Relaxed surfaces of USb (Pm-3m)

Miller indices refer to the conventional cell with roughly a = 3.8 Å. A slab's termination, or an adsorbate's site, needn't be the most stable one. Unless it was free, the lattice is the bulk crystal's, which may come from another functional.

A (110) slab (6 Sb and 6 U atoms, net moment 18.6 μB), relaxed in r2SCAN:
12
Lattice="3.7592 0 0 0 5.3163 0 0 0 28.7107" pbc="T T F"
Sb 1.88 2.658 7.462
U 0 0 7.845
Sb 1.88 0 10.381
U 0 2.658 10.351
U 0 0 13.036
Sb 1.88 2.658 13.018
Sb 1.88 0 15.693
U 0 2.658 15.675
Sb 1.88 2.658 18.33
U 0 0 18.36
U 0 2.658 20.866
Sb 1.88 0 21.249

A (211) slab (14 Sb and 14 U atoms, net moment 42 μB), relaxed in r2SCAN:
28
Lattice="6.5111 0 0 0 10.6326 0 0 0 26.1627" pbc="T T F"
Sb 3.94 0.025 7.441
U 0.709 0.005 7.843
Sb 1.242 7.866 9.045
Sb 1.269 2.756 9.104
U 4.489 2.509 9.346
U 4.45 8.133 9.297
Sb 5.255 5.32 10.605
Sb 5.558 0.001 10.819
U 2.013 5.321 10.793
U 2.257 0.004 10.867
Sb 3.297 2.658 12.341
U 0.005 7.973 12.273
Sb 3.247 7.973 12.275
U 0.037 2.651 12.373
Sb 1.044 5.316 13.822
U 4.304 5.323 13.789
Sb 1.094 0.001 13.888
U 4.336 0.001 13.89
U 2.084 7.971 15.296
Sb 5.294 7.974 15.343
U 2.328 2.654 15.37
Sb 5.597 2.654 15.558
U 6.363 5.466 16.817
U 6.402 10.474 16.865
Sb 3.098 0.109 17.118
Sb 3.072 5.219 17.059
U 3.632 7.969 18.319
Sb 0.401 7.949 18.722

A (321) slab (11 Sb and 11 U atoms, net moment 33 μB), relaxed in r2SCAN:
22
Lattice="6.5111 0 0 2.1704 8.1208 0 0 0 25.4668" pbc="T T F"
Sb 3.732 0.028 7.498
U 2.631 7.997 7.884
Sb 3.356 5.09 8.517
U 6.551 5.32 8.84
Sb 1.003 2.35 9.631
U 4.247 2.259 9.719
U 4.39 7.504 10.77
Sb 7.653 7.538 10.769
U 2.172 4.638 11.706
Sb 5.404 4.618 11.717
Sb 3.256 1.74 12.733
U 6.511 1.74 12.733
Sb 3.278 6.983 13.75
U 6.51 6.963 13.76
U 4.291 4.097 14.696
Sb 7.54 4.063 14.698
U 2.264 1.222 15.748
Sb 5.508 1.13 15.835
U 2.13 6.281 16.627
Sb 5.325 6.511 16.95
U 6.05 3.604 17.583
Sb 2.779 3.452 17.969

A (221) slab (18 Sb and 18 U atoms, net moment 54 μB), relaxed in r2SCAN:
36
Lattice="8.4058 0 0 -3.3623 10.0869 0 0 0 26.6975" pbc="T T F"
U 0.168 0.045 8.048
Sb 0.727 3.034 8.136
Sb -0.92 8.11 8.162
U 1.398 6.018 9.009
U 3.302 1.16 9.136
Sb 2.526 9.209 9.308
Sb 4.153 4.253 9.374
U 6.702 2.339 10.235
U 5.074 7.224 10.225
Sb -0.888 5.309 10.949
Sb 0.853 0.289 10.98
U -0.009 8.352 11.439
U 1.648 3.392 11.475
Sb 4.217 1.401 12.106
Sb 2.496 6.457 12.054
U 4.98 4.483 12.683
U 3.331 9.528 12.65
Sb -0.841 2.522 13.349
Sb -2.522 7.565 13.349
U 1.745 0.56 14.015
U 0.031 5.602 14.047
Sb 2.507 3.643 14.591
Sb 0.866 8.673 14.644
U 5.077 1.651 15.223
U 3.371 6.779 15.258
Sb 5.871 4.754 15.718
Sb 4.25 9.821 15.748
U 0.022 2.704 16.463
U -1.712 7.906 16.473
Sb 2.572 0.79 17.323
Sb 0.836 5.921 17.389
U 3.423 3.883 17.561
U 1.964 9.112 17.688
Sb 4.282 7.02 18.535
Sb 5.997 2.009 18.562
U 6.556 4.998 18.65
